Relaxed structures from a DFT study of these cases:
- an In vacancy with added 2 H near the interface of amorphous Al2O3 on amorphous In3GaZn2O8
- an In vacancy near the interface of amorphous Al2O3 on amorphous In3GaZn2O8

They can include metastable forms and reference structures, such as a clean host or a free molecule. Learned potentials proposed many of the starting structures, and made any amorphous part.

A periodic cell (Al52Ga10H2In29O158Zn20, charge -1), relaxed in HSE06:
271
Lattice="11 0 0 0 11 0 0 0 26.1985" pbc="T T T"
O 7.541 9.465 0.24
O 0.336 10.057 0.195
In 8.251 3.518 0.4
O 5.543 7.19 0.618
In 2.595 3.77 0.662
Zn 6.93 0.223 0.808
Zn 3.588 0.356 0.768
O 9.239 5.169 1.039
O 5.996 3.186 1.136
Ga 5.757 5.309 1.057
In 3.472 7.476 1.096
O 1.315 7.703 1.123
In 9.383 9.084 1.089
O 3.884 5.234 1.418
In 0.108 5.997 1.424
Zn 0.076 2.412 1.61
O 9.202 2.265 1.714
O 3.278 9.688 1.749
O 3.313 2.046 1.912
Zn 1.34 9.713 1.945
O 1.058 3.987 2.266
O 5.882 0.132 2.441
O 9.488 7.482 2.407
O 0.891 0.801 2.578
O 8.877 10.499 2.58
In 5.378 2.13 2.791
O 6.535 5.682 2.769
Zn 8.477 5.727 2.752
O 3.927 7.286 3.144
Zn 4.181 5.2 3.433
Ga 10.347 0.086 3.51
Ga 2.378 1.55 3.484
Zn 8.91 2.718 3.554
O 0.607 6.503 3.609
O 0.274 9.442 3.627
In 4.284 9.464 3.588
O 7.189 1.973 3.958
O 9.471 4.503 4.043
Ga 10.231 7.729 4.12
O 4.785 3.529 4.175
O 6.155 8.947 4.219
In 7.28 10.717 4.187
O 3.591 0.393 4.298
In 0.691 4.444 4.326
Zn 2.348 7.114 4.313
O 10.057 1.478 4.617
In 6.46 6.923 4.644
O 2.716 5.282 4.847
O 1.814 2.605 4.88
O 8.57 7.155 5.005
O 2.973 8.725 5.224
Zn 1.205 9.491 5.391
In 6.361 2.93 5.628
O 8.852 10.187 5.603
O 6.891 5.032 5.725
O 10.868 8.108 5.883
O 6.397 0.537 6.027
Zn 4.372 0.579 6.082
In 9.003 4.995 6.087
In 3.159 3.954 6.285
O 0.163 4.888 6.295
O 5.167 6.941 6.301
In 9.176 1.056 6.508
Zn 1.231 1.604 6.51
O 4.581 2.477 6.646
O 8.168 2.968 6.762
In 8.923 8.433 6.864
O 1.191 10.68 6.856
Zn 0.424 6.607 7.096
In 3.916 8.309 7.139
O 10.649 2.058 7.446
Zn 5.887 5.5 7.402
O 9.411 6.444 7.639
O 4.344 10.348 7.616
O 2.185 2.834 7.754
O 1.82 7.807 7.863
O 7.194 8.764 7.956
In 6.474 10.798 8.047
O 4.203 4.777 8.199
Ga 0.968 9.499 8.224
O 8.408 0.6 8.447
In 4.079 2.633 8.763
O 10.211 9.18 8.764
In 7.828 2.83 8.884
O 6.954 4.824 8.902
O 6.002 1.765 8.986
In 0.408 2.966 9.077
O 4.371 8.071 9.208
Zn 8.707 5.638 9.263
O 9.548 3.881 9.77
O 1.864 9.697 9.823
Zn 2.352 7.606 9.882
In 6.53 8.15 9.851
In 4.008 10.146 9.925
O 3.327 1.148 10.031
O 6.124 10.192 10.152
In 9.264 0.154 10.281
In 4.719 5.377 10.252
Ga 10.164 8.109 10.316
O 10.927 1.31 10.35
O 1.797 3.694 10.393
O 8.543 7.24 10.398
O 0.523 6.958 10.565
Zn 1.588 0.443 10.712
O 4.64 3.359 10.784
O 8.036 1.795 10.931
Zn 6.019 1.759 10.991
O 3.121 6.368 11.12
O 6.087 6.6 11.147
Ga 3.012 2.784 11.583
O 9.885 9.537 11.558
In 1.43 5.32 11.669
In 9.344 3.113 11.896
O 3.614 9.851 12.02
Zn 7.843 6.38 12.095
O 2.082 1.377 12.346
H 5.702 7.87 12.32
O 10.839 4.379 12.625
O 5.366 1.282 12.716
O 7.974 4.543 12.66
O 6.163 8.631 12.714
O 2.804 4.123 12.855
Zn 5.286 10.364 12.885
O 10.019 1.517 13.282
H 3.582 6.954 13.265
Ga 9.91 8.893 13.321
O 8.62 7.576 13.506
In 2.407 9.352 13.538
Ga 0.835 1.398 13.629
O 0.586 8.178 13.756
O 3.355 7.525 14.005
Ga 5.891 2.074 14.244
O 5.664 3.914 14.282
Al 7.513 4.218 14.323
Al 0.05 4.234 14.353
Zn 3.806 4.449 14.358
O 7.691 2.433 14.541
O 1.239 10.832 14.499
In 7.069 8.494 14.589
O 6.296 10.432 14.674
O 0.886 2.775 14.818
O 1.198 5.452 14.822
O 9.414 9.926 14.81
O 9.467 4.481 15.143
In 9.141 1.091 15.201
Al 0.761 7.104 15.163
O 7.269 5.672 15.418
O 3.082 9.388 15.625
O 5.219 1.575 15.944
O 3.977 5.782 15.865
O 10.155 7.254 15.933
Al 3.642 7.657 15.893
O 5.59 7.658 15.93
Al 8.941 5.949 16.035
Al 1.8 10.473 16.188
Al 6.117 0.06 16.285
O 2.944 3.515 16.291
Al 9.705 8.979 16.318
Al 5.701 5.826 16.387
O 1.941 7.108 16.445
Al 2.212 5.225 16.522
Al 1.2 2.592 16.591
O 8.02 8.485 16.619
O 10.332 1.999 16.744
O 7.803 0.393 16.773
O 2.043 1.072 16.844
O 0.267 9.697 16.909
Al 4.468 2.872 16.961
O 0.534 4.253 17.106
O 5.668 4.18 17.242
Al 9.738 3.56 17.394
O 5.474 9.85 17.391
Al 6.478 8.258 17.49
O 8.856 5.155 17.617
O 7.986 2.885 17.83
O 3.93 7.756 17.886
O 6.577 6.4 17.962
Al 7.206 4.454 18.122
O 2.577 10.219 18.21
Al 7.889 1.222 18.327
O 2.472 5.296 18.329
Al 4.084 9.409 18.365
O 4.166 2.007 18.45
Al 0.815 9.602 18.642
Al 2.515 1.085 18.689
O 1.394 2.535 18.734
Al 2.663 6.948 18.833
Al 1.066 4.369 19.011
O 6.444 0.614 19.167
O 10.155 3.47 19.201
O 1.299 7.997 19.167
O 6.772 8.546 19.245
O 10.121 9.09 19.245
O 9.297 0.869 19.351
O 0.765 0.19 19.535
Al 10.854 1.837 19.506
O 0.009 5.748 19.452
Al 7.169 6.814 19.685
O 7.435 4.756 19.878
Al 9.392 5.041 19.914
Al 10.631 7.437 19.892
Al 5.043 1.559 19.962
O 8.884 6.815 20.008
O 4.499 9.392 20.146
Al 9.451 10.346 20.246
Al 6.346 10.01 20.287
O 3.31 0.888 20.396
O 3.395 6.78 20.466
O 1.828 4.288 20.84
O 5.895 6.417 20.88
O 5.864 2.856 20.969
O 7.943 10.214 21.058
O 0.435 1.897 21.241
Al 6.094 4.662 21.319
Al 4.772 7.784 21.253
Al 0.934 0.187 21.433
O 5.533 0.395 21.382
O 2.057 9.827 21.549
Al 3.765 10.506 21.476
O 9.778 4.66 21.613
Al 2.901 5.506 21.568
O 0.086 7.455 21.613
O 10.388 10.41 21.717
O 6.114 8.817 21.954
Al 1.348 3.107 22.053
O 4.314 4.602 22.198
Al 6.467 1.706 22.3
Al 1.653 8.149 22.363
Al 0.049 5.768 22.486
O 3.578 8.231 22.564
Al 7.507 9.589 22.644
O 8.129 2.306 22.688
O 1.83 6.292 22.733
O 7.135 4.862 22.836
O 2.727 2.431 23.005
Al 8.78 4.113 22.969
O 0.59 4.044 23.297
O 3.942 10.918 23.285
O 0.984 0.415 23.421
Al 10.414 10 23.412
Al 4.106 3.424 23.511
O 8.933 8.913 23.453
O 6.986 0.093 23.552
O 5.547 2.401 23.686
O 9.773 5.901 23.749
O 0.701 8.797 23.845
Al 2.613 0.869 23.864
O 4.955 6.424 24.123
Al 6.51 5.768 24.243
Al 4.097 7.896 24.198
Al 8.519 1.519 24.251
Al 5.375 10.804 24.333
Al 9.204 7.395 24.4
O 9.798 0.321 24.544
O 9.314 3.366 24.589
O 7.508 7.132 24.821
O 5.34 9.098 24.794
Al 0.059 3.819 24.942
Al 0.502 0.587 25.341
O 3.988 3.394 25.298
O 2.779 8.05 25.338
O 2.322 0.616 25.54
O 7.439 1.79 25.643
Al 5.66 2.576 25.592
O 6.59 4.641 25.602
Al 0.974 8.403 25.613
O 5.165 0.756 25.82
O 0.407 2.3 25.838
O 10.21 7.786 25.784
Al 6.504 8.221 25.807
O 1.004 4.908 25.961

A periodic cell (Al52Ga10H2In29O158Zn20, charge -1), relaxed in HSE06:
271
Lattice="11 0 0 0 11 0 0 0 26.1985" pbc="T T T"
O 7.547 9.466 0.235
O 0.335 10.057 0.195
In 8.239 3.524 0.396
O 5.53 7.183 0.594
In 2.587 3.753 0.663
Zn 6.956 0.228 0.813
Zn 3.6 0.344 0.771
O 9.243 5.17 1.015
Ga 5.745 5.303 1.046
O 5.993 3.188 1.127
In 3.466 7.47 1.1
O 1.315 7.705 1.126
In 9.392 9.093 1.08
O 3.874 5.225 1.41
In 0.108 5.997 1.422
Zn 0.065 2.395 1.622
O 9.189 2.264 1.699
O 3.274 9.677 1.747
O 3.302 2.037 1.909
Zn 1.337 9.731 1.949
O 1.054 3.968 2.265
O 5.871 0.133 2.421
O 9.485 7.481 2.382
O 0.877 0.787 2.584
O 8.865 10.513 2.555
O 6.537 5.681 2.741
Zn 8.475 5.732 2.726
In 5.366 2.127 2.776
O 3.926 7.269 3.142
Zn 4.154 5.187 3.428
Ga 10.318 0.075 3.53
Ga 2.361 1.545 3.485
Zn 8.89 2.726 3.535
O 0.595 6.49 3.593
O 0.256 9.435 3.614
In 4.269 9.456 3.587
O 7.177 1.974 3.938
O 9.46 4.508 4.017
Ga 10.223 7.724 4.094
O 4.772 3.522 4.157
O 6.148 8.942 4.192
In 7.259 10.721 4.165
O 3.574 0.38 4.284
In 0.678 4.426 4.319
Zn 2.333 7.099 4.298
O 10.06 1.508 4.596
In 6.441 6.914 4.606
O 2.692 5.27 4.839
O 1.801 2.595 4.885
O 8.554 7.16 4.967
O 2.945 8.714 5.201
Zn 1.187 9.492 5.38
O 8.877 10.209 5.529
In 6.332 2.918 5.611
O 6.875 5.027 5.69
O 10.854 8.104 5.859
O 6.372 0.533 5.993
Zn 4.342 0.571 6.07
In 8.98 4.996 6.058
O 5.133 6.918 6.246
In 3.139 3.962 6.299
O 0.136 4.879 6.279
In 9.175 1.077 6.475
Zn 1.209 1.613 6.528
O 4.55 2.462 6.631
O 8.146 2.973 6.729
In 8.913 8.444 6.8
O 1.188 10.679 6.844
Zn 0.395 6.6 7.073
In 3.896 8.285 7.103
Zn 5.864 5.492 7.359
O 10.633 2.034 7.488
O 9.386 6.455 7.6
O 4.335 10.31 7.578
O 2.157 2.842 7.76
O 1.784 7.804 7.843
O 7.175 8.769 7.859
In 6.433 10.791 8.018
O 4.187 4.763 8.152
Ga 0.964 9.515 8.222
O 8.367 0.577 8.367
In 4.04 2.614 8.761
In 7.785 2.824 8.842
O 10.194 9.213 8.755
O 6.912 4.846 8.881
O 5.978 1.747 8.954
In 0.404 2.991 9.115
O 4.391 8.014 9.146
Zn 8.705 5.613 9.217
O 9.486 3.848 9.695
In 6.531 8.095 9.72
Zn 2.253 7.546 9.83
O 1.849 9.661 9.83
In 3.998 10.056 9.926
O 3.364 1.052 9.955
In 9.302 0.118 10.143
In 4.688 5.395 10.207
O 6.118 10.116 10.156
O 10.94 1.29 10.335
O 8.52 7.241 10.319
Ga 10.137 8.117 10.302
O 1.82 3.766 10.382
O 0.454 6.942 10.597
Zn 1.636 0.468 10.701
O 4.626 3.357 10.758
Zn 5.965 1.69 10.947
O 8 1.703 10.857
O 3.068 6.345 11.014
O 6.085 6.636 11.127
O 9.853 9.565 11.501
Ga 2.99 2.904 11.609
In 9.262 2.979 11.835
In 1.394 5.379 11.807
Zn 7.873 6.369 12.016
O 3.601 9.873 12.044
H 5.76 7.696 12.247
O 2.104 1.455 12.312
O 10.874 4.001 12.424
O 8.017 4.557 12.599
O 5.409 1.259 12.711
O 2.87 4.21 12.883
Zn 5.293 10.328 12.905
O 5.727 8.342 13.003
O 10.021 1.445 13.315
Ga 9.884 9.008 13.274
O 8.575 7.687 13.37
Ga 0.857 1.448 13.606
H 4.354 7.668 13.572
In 2.434 9.299 13.558
O 0.57 8.345 13.747
O 0.848 5.683 14.016
O 3.523 7.36 14.017
Zn 4.002 5.031 14.066
Ga 5.846 2.193 14.185
O 5.697 4.044 14.202
Al 10.97 4.206 14.151
Al 7.56 4.265 14.271
O 7.665 2.474 14.504
O 1.335 10.901 14.48
In 7.066 8.42 14.601
O 6.297 10.355 14.654
O 0.915 2.868 14.777
O 9.41 9.954 14.811
O 9.45 4.493 15.043
Al 0.677 7.069 14.976
In 9.117 1.118 15.189
O 7.3 5.73 15.387
O 3.002 9.3 15.652
O 5.222 1.586 15.876
O 10.138 7.256 15.862
Al 3.615 7.594 15.917
O 4.038 5.729 15.964
Al 8.975 5.924 16.004
O 5.586 7.642 15.996
Al 6.109 0.055 16.232
O 1.9 6.837 16.194
Al 1.777 10.488 16.167
Al 9.72 8.979 16.282
O 2.94 3.472 16.415
Al 5.764 5.818 16.42
Al 1.226 2.623 16.535
O 8.04 8.502 16.622
O 7.78 0.415 16.749
O 10.359 2.034 16.708
Al 2.375 5.145 16.693
O 2.008 1.074 16.858
Al 4.505 2.852 16.944
O 0.268 9.69 16.907
O 0.594 4.3 17.074
O 5.732 4.147 17.233
Al 9.775 3.553 17.414
O 5.465 9.854 17.378
Al 6.512 8.277 17.491
O 8.88 5.134 17.577
O 8.033 2.87 17.858
O 3.812 7.754 17.875
O 6.612 6.387 17.982
Al 7.248 4.429 18.137
O 2.578 10.234 18.223
Al 7.895 1.205 18.322
O 4.206 1.973 18.431
Al 4.075 9.405 18.354
O 2.506 5.309 18.453
Al 0.818 9.614 18.642
Al 2.53 1.101 18.68
O 1.413 2.548 18.782
Al 2.669 6.959 18.956
Al 1.066 4.364 19.058
O 6.464 0.596 19.175
O 10.192 3.483 19.208
O 1.292 7.998 19.159
O 6.779 8.543 19.245
O 9.311 0.871 19.343
O 10.128 9.092 19.259
Al 10.873 1.835 19.522
O 0.01 5.756 19.456
O 0.76 0.189 19.552
Al 7.18 6.813 19.693
O 7.47 4.745 19.888
Al 9.407 5.044 19.948
Al 10.633 7.444 19.904
Al 5.057 1.543 19.959
O 8.891 6.816 20.031
O 4.507 9.374 20.143
Al 6.355 10.006 20.288
Al 9.464 10.354 20.251
O 3.324 0.888 20.394
O 3.401 6.792 20.55
O 1.81 4.312 20.894
O 5.9 6.405 20.876
O 5.878 2.847 20.965
O 7.953 10.213 21.058
O 0.429 1.896 21.263
Al 6.107 4.649 21.325
Al 4.796 7.783 21.296
Al 0.935 0.185 21.444
O 5.542 0.383 21.383
O 2.058 9.827 21.549
Al 3.768 10.499 21.474
O 9.803 4.649 21.631
Al 2.908 5.501 21.635
O 0.12 7.439 21.619
O 10.39 10.409 21.729
O 6.139 8.808 21.959
Al 1.34 3.101 22.08
O 4.326 4.582 22.211
Al 6.48 1.696 22.299
Al 1.669 8.157 22.386
Al 0.073 5.763 22.512
O 3.592 8.271 22.582
Al 7.525 9.591 22.646
O 8.137 2.307 22.69
O 7.147 4.862 22.835
O 1.848 6.304 22.793
O 2.727 2.42 23.01
Al 8.791 4.114 22.98
O 0.601 4.046 23.326
O 3.951 10.922 23.284
O 0.987 0.412 23.428
Al 10.421 10.003 23.424
O 6.997 0.094 23.549
Al 4.112 3.401 23.515
O 8.944 8.912 23.459
O 5.554 2.386 23.684
O 9.774 5.899 23.753
Al 2.618 0.858 23.871
O 0.71 8.804 23.852
O 4.966 6.443 24.076
Al 6.511 5.772 24.236
Al 4.105 7.91 24.211
Al 8.526 1.521 24.255
Al 5.383 10.81 24.333
Al 9.206 7.393 24.405
O 9.803 0.324 24.552
O 9.319 3.362 24.596
O 7.51 7.131 24.823
O 5.349 9.106 24.799
Al 0.058 3.818 24.965
Al 0.508 0.587 25.349
O 3.989 3.384 25.297
O 2.783 8.052 25.343
O 2.327 0.606 25.546
O 7.44 1.789 25.64
Al 5.661 2.569 25.591
O 6.58 4.64 25.589
Al 0.979 8.403 25.618
O 5.167 0.756 25.82
O 0.419 2.299 25.85
O 10.218 7.786 25.78
Al 6.509 8.223 25.81
O 1.009 4.911 25.97

A periodic cell (Al52Ga10H2In29O158Zn20, charge +3, net moment 2 μB), relaxed in HSE06:
271
Lattice="11 0 0 0 11 0 0 0 26.1985" pbc="T T T"
In 8.162 3.556 0.218
O 7.529 9.46 0.244
O 0.329 10.066 0.211
In 2.612 3.785 0.662
O 5.539 7.229 0.654
Zn 6.858 0.163 0.829
Zn 3.527 0.354 0.778
O 5.968 3.164 1.075
Ga 5.742 5.364 1.062
In 3.475 7.513 1.122
In 9.39 9.123 1.058
O 9.319 4.949 1.24
O 1.321 7.725 1.166
O 3.881 5.249 1.437
In 0.167 6.002 1.471
Zn 0.155 2.442 1.614
O 9.243 2.63 1.747
O 3.245 9.7 1.774
O 3.281 2.058 1.938
Zn 1.306 9.722 1.955
O 1.09 4.013 2.33
O 9.485 7.457 2.343
O 5.828 0.179 2.463
O 8.858 10.648 2.47
O 0.845 0.826 2.604
In 5.345 2.19 2.77
O 6.533 5.664 2.78
Zn 8.461 5.759 2.832
O 3.93 7.291 3.189
Zn 4.074 5.189 3.433
Ga 10.29 0.097 3.529
Ga 2.334 1.565 3.511
Zn 8.855 2.796 3.626
O 0.582 6.52 3.643
O 0.201 9.45 3.625
In 4.23 9.488 3.607
O 7.151 2.029 3.962
O 9.449 4.545 4.122
Ga 10.205 7.742 4.069
In 7.217 10.762 4.124
O 4.723 3.542 4.212
O 6.118 8.99 4.195
O 3.518 0.386 4.325
Zn 2.332 7.127 4.338
In 0.65 4.465 4.379
In 6.342 6.952 4.547
O 10.054 1.551 4.592
O 1.759 2.6 4.937
O 2.65 5.286 4.87
O 8.497 7.166 4.9
O 2.868 8.768 5.241
Zn 1.106 9.523 5.408
O 8.871 10.229 5.428
In 6.294 2.958 5.642
O 6.826 5.077 5.809
O 10.779 8.114 5.888
O 6.37 0.529 6.015
Zn 4.337 0.528 6.067
In 8.95 5.016 6.117
In 3.125 3.88 6.226
O 5.03 7.033 6.183
In 9.166 1.055 6.417
O 0.108 4.899 6.377
Zn 1.126 1.635 6.576
O 4.531 2.398 6.643
In 8.808 8.43 6.666
O 8.104 2.979 6.761
O 1.06 10.706 6.892
Zn 0.343 6.64 7.108
In 3.803 8.336 7.13
Zn 5.772 5.693 7.33
O 10.523 2.094 7.55
O 9.258 6.486 7.641
O 4.288 10.342 7.679
O 2.144 2.817 7.803
O 7.148 8.794 7.775
O 1.732 7.841 7.923
O 4.185 4.715 8.029
In 6.428 10.782 8.01
O 8.418 0.474 8.343
Ga 0.942 9.543 8.28
In 4.093 2.596 8.712
In 8.058 2.538 8.816
O 10.209 9.278 8.918
O 6.076 1.831 8.977
In 0.419 3.088 9.1
O 6.46 5.912 9.211
O 4.307 7.941 9.215
Zn 8.565 5.681 9.26
In 6.525 8.02 9.598
O 9.358 3.939 9.666
Zn 2.272 7.612 9.929
O 1.899 9.747 9.873
In 4.49 5.477 9.984
In 4.03 10.104 9.98
In 9.387 0.04 10.143
O 3.408 1.179 10.109
O 6.122 10.034 10.094
O 10.902 1.402 10.343
O 1.843 3.81 10.431
O 8.514 7.272 10.443
Ga 10.153 8.132 10.401
O 0.49 6.959 10.634
Zn 1.57 0.519 10.691
O 4.636 3.491 10.708
O 8.059 1.635 10.87
Zn 6.04 1.896 10.962
O 3.107 6.352 11.168
Ga 3.061 2.759 11.488
O 9.949 9.598 11.589
In 1.357 5.386 11.81
In 9.281 2.93 11.877
O 6.255 7.191 11.884
O 3.758 9.787 12.123
Zn 8.225 6.399 12.187
O 2.075 1.429 12.329
O 10.862 4.032 12.42
O 8.031 4.569 12.537
O 5.345 1.475 12.689
O 5.899 8.03 12.804
O 2.959 3.99 13.029
Zn 5.196 10.604 13.021
H 4.262 7.597 13.35
O 10.022 1.466 13.357
Ga 9.972 9.111 13.367
O 8.675 7.776 13.452
Ga 0.842 1.405 13.649
In 2.436 9.332 13.571
H 2.408 3.553 13.714
O 0.625 8.326 13.729
Zn 4.091 5.236 14.036
O 0.936 5.666 13.983
O 3.589 7.26 13.959
O 5.733 4.198 14.149
Ga 5.833 2.359 14.195
Al 10.975 4.225 14.158
Al 7.609 4.346 14.244
O 7.666 2.546 14.457
O 1.34 10.877 14.506
O 6.246 10.284 14.586
O 1.04 2.919 14.702
In 7.154 8.402 14.685
O 9.435 10.001 14.887
O 9.449 4.572 14.953
Al 0.715 7.059 14.97
In 9.083 1.165 15.227
O 7.344 5.822 15.35
O 3.066 9.293 15.589
O 5.21 1.608 15.806
O 10.184 7.27 15.861
O 4.081 5.76 15.999
Al 9.011 5.952 16.015
Al 3.67 7.604 15.951
O 5.623 7.67 15.975
Al 6.071 0.059 16.184
O 1.951 6.853 16.161
Al 1.848 10.476 16.216
Al 9.771 8.989 16.348
O 2.972 3.505 16.381
Al 5.812 5.83 16.426
Al 1.266 2.656 16.533
O 10.392 2.096 16.621
O 7.726 0.442 16.707
Al 2.4 5.166 16.706
O 8.076 8.519 16.656
O 2.047 1.102 16.816
Al 4.522 2.87 16.936
O 0.327 9.684 16.908
O 0.61 4.332 17.015
O 5.792 4.138 17.181
O 5.475 9.863 17.35
Al 9.807 3.555 17.449
O 8.887 5.113 17.539
Al 6.531 8.288 17.518
O 8.069 2.846 17.862
O 3.844 7.771 17.873
O 6.631 6.405 17.975
Al 7.28 4.402 18.142
O 2.606 10.235 18.142
Al 7.887 1.183 18.321
O 4.23 1.981 18.404
Al 4.106 9.421 18.371
O 2.518 5.32 18.456
Al 0.845 9.607 18.646
Al 2.541 1.11 18.659
O 1.417 2.564 18.728
Al 2.704 6.967 18.968
Al 1.095 4.372 19.097
O 6.466 0.582 19.183
O 10.213 3.479 19.221
O 1.323 7.998 19.156
O 10.144 9.084 19.224
O 9.338 0.838 19.294
O 6.788 8.552 19.258
O 0.817 0.2 19.516
Al 10.893 1.826 19.516
O 0.013 5.747 19.46
Al 7.199 6.812 19.702
Al 5.063 1.543 19.943
O 7.488 4.747 19.883
Al 10.656 7.439 19.906
Al 9.419 5.044 19.999
O 8.908 6.817 20.043
O 4.514 9.384 20.147
Al 9.46 10.33 20.233
Al 6.361 10.007 20.316
O 3.35 0.88 20.355
O 3.429 6.782 20.552
O 5.879 2.863 20.942
O 1.826 4.301 20.889
O 5.923 6.411 20.89
O 7.963 10.217 21.069
O 0.452 1.891 21.243
Al 6.099 4.662 21.331
Al 4.803 7.778 21.308
Al 0.95 0.181 21.42
O 5.551 0.398 21.406
O 2.073 9.83 21.544
Al 3.771 10.508 21.472
Al 2.921 5.494 21.639
O 0.153 7.436 21.609
O 9.794 4.625 21.674
O 10.413 10.397 21.689
O 6.138 8.814 21.959
Al 1.346 3.095 22.085
O 4.338 4.574 22.215
Al 6.441 1.743 22.268
Al 1.685 8.147 22.389
Al 0.093 5.768 22.542
O 3.597 8.256 22.591
Al 7.552 9.537 22.639
O 8.114 2.229 22.745
O 7.143 4.819 22.849
O 1.873 6.295 22.801
O 2.736 2.402 22.999
Al 8.763 4.013 22.975
O 0.628 4.038 23.339
O 3.931 10.911 23.283
O 0.961 0.403 23.428
O 8.988 8.91 23.428
Al 10.464 9.998 23.391
Al 4.106 3.397 23.518
O 7.013 0.004 23.617
O 5.545 2.357 23.701
O 9.871 5.967 23.793
Al 2.594 0.85 23.868
O 0.727 8.793 23.861
O 4.967 6.411 24.11
Al 8.342 1.222 24.224
Al 6.54 5.8 24.22
Al 4.08 7.863 24.22
Al 5.347 10.744 24.323
Al 9.243 7.426 24.399
O 9.779 0.263 24.553
O 9.3 3.512 24.625
O 7.527 7.177 24.784
O 5.317 9.064 24.805
Al 0.04 3.85 24.964
Al 0.466 0.598 25.344
O 3.985 3.361 25.304
O 2.773 8.027 25.369
O 2.288 0.652 25.549
Al 5.583 2.452 25.603
Al 0.976 8.397 25.627
O 7.423 1.724 25.664
O 6.635 4.792 25.664
O 5.126 0.682 25.825
O 10.216 7.783 25.819
Al 6.504 8.216 25.801
O 0.331 2.302 25.861
O 1.004 4.904 26.014
